Relaxed surfaces of SrF2 (Fm-3m)

Miller indices refer to the conventional cell with roughly a = 5.8 Å. A slab's termination, or an adsorbate's site, needn't be the most stable one. Unless it was free, the lattice is the bulk crystal's, which may come from another functional.

A (111) slab (10 F and 5 Sr atoms), relaxed in r2SCAN:
15
Lattice="4.0943 0 0 -2.0471 3.5457 0 0 0 30.4432" pbc="T T F"
F 2.047 1.182 7.735
Sr 0 0 8.543
F 0 2.364 9.387
F 0 0 11.026
Sr 0 2.364 11.874
F 2.047 1.182 12.711
F 0 2.364 14.385
Sr 2.047 1.182 15.222
F 0 0 16.058
F 2.047 1.182 17.732
Sr 0 0 18.569
F 0 2.364 19.417
F 0 0 21.056
Sr 0 2.364 21.901
F 2.047 1.182 22.708

A (110) slab (32 F and 16 Sr atoms), relaxed in r2SCAN:
48
Lattice="4.0943 0 0 0 11.5803 0 0 0 31.777" pbc="T T F"
F 2.047 1.415 7.747
F 2.047 10.166 7.747
Sr 0 0 7.889
F 0 4.202 9.736
F 0 7.378 9.736
F 0 1.401 9.812
Sr 2.047 2.878 9.786
Sr 2.047 8.703 9.786
F 0 10.179 9.812
Sr 0 5.79 11.666
F 2.047 1.45 11.811
F 2.047 4.344 11.774
F 2.047 7.236 11.774
F 2.047 10.13 11.811
Sr 0 0 11.877
Sr 2.047 2.923 13.844
F 0 4.354 13.801
F 0 7.226 13.801
Sr 2.047 8.657 13.844
F 0 1.459 13.874
F 0 10.121 13.874
Sr 0 5.79 15.849
Sr 0 0 15.928
F 2.047 1.447 15.895
F 2.047 4.343 15.882
F 2.047 7.237 15.882
F 2.047 10.133 15.895
Sr 2.047 2.867 17.933
F 0 4.331 17.903
F 0 7.249 17.903
Sr 2.047 8.713 17.933
F 0 1.436 17.976
F 0 10.144 17.976
Sr 0 5.79 19.9
F 2.047 1.446 20.003
F 2.047 4.34 19.966
F 2.047 7.24 19.966
F 2.047 10.135 20.003
Sr 0 0 20.111
F 0 1.588 22.041
Sr 2.047 2.912 21.991
F 0 4.389 21.965
F 0 7.191 21.965
Sr 2.047 8.668 21.991
F 0 9.992 22.041
Sr 0 5.79 23.888
F 2.047 4.376 24.03
F 2.047 7.205 24.03

A (331) slab (20 F and 10 Sr atoms), relaxed in r2SCAN:
30
Lattice="4.0943 0 0 2.0471 8.9232 0 0 0 28.0193" pbc="T T F"
F 2.047 1.506 7.723
Sr 4.094 0.117 8.173
F 4.094 7.711 8.348
F 4.094 4.6 9.072
Sr 2.047 3.31 9.416
F 4.094 1.874 9.768
F 2.047 8.002 10.35
Sr 4.094 6.561 10.592
F 2.047 5.195 11.024
F 2.047 2.358 11.698
Sr 4.094 0.926 12.058
F 4.094 8.442 12.335
F 4.094 5.643 12.988
Sr 2.047 4.256 13.352
F 4.094 2.83 13.671
F 2.047 8.912 14.348
Sr 4.094 7.485 14.668
F 2.047 6.098 15.032
F 2.047 3.299 15.684
Sr 4.094 1.892 15.962
F 2.047 0.46 16.322
F 4.094 6.546 16.996
Sr 2.047 5.18 17.428
F 4.094 3.739 17.669
F 4.094 0.944 18.251
Sr 4.094 8.431 18.603
F 2.047 7.141 18.948
F 2.047 4.03 19.672
Sr 4.094 2.701 19.846
F 2.047 1.312 20.297
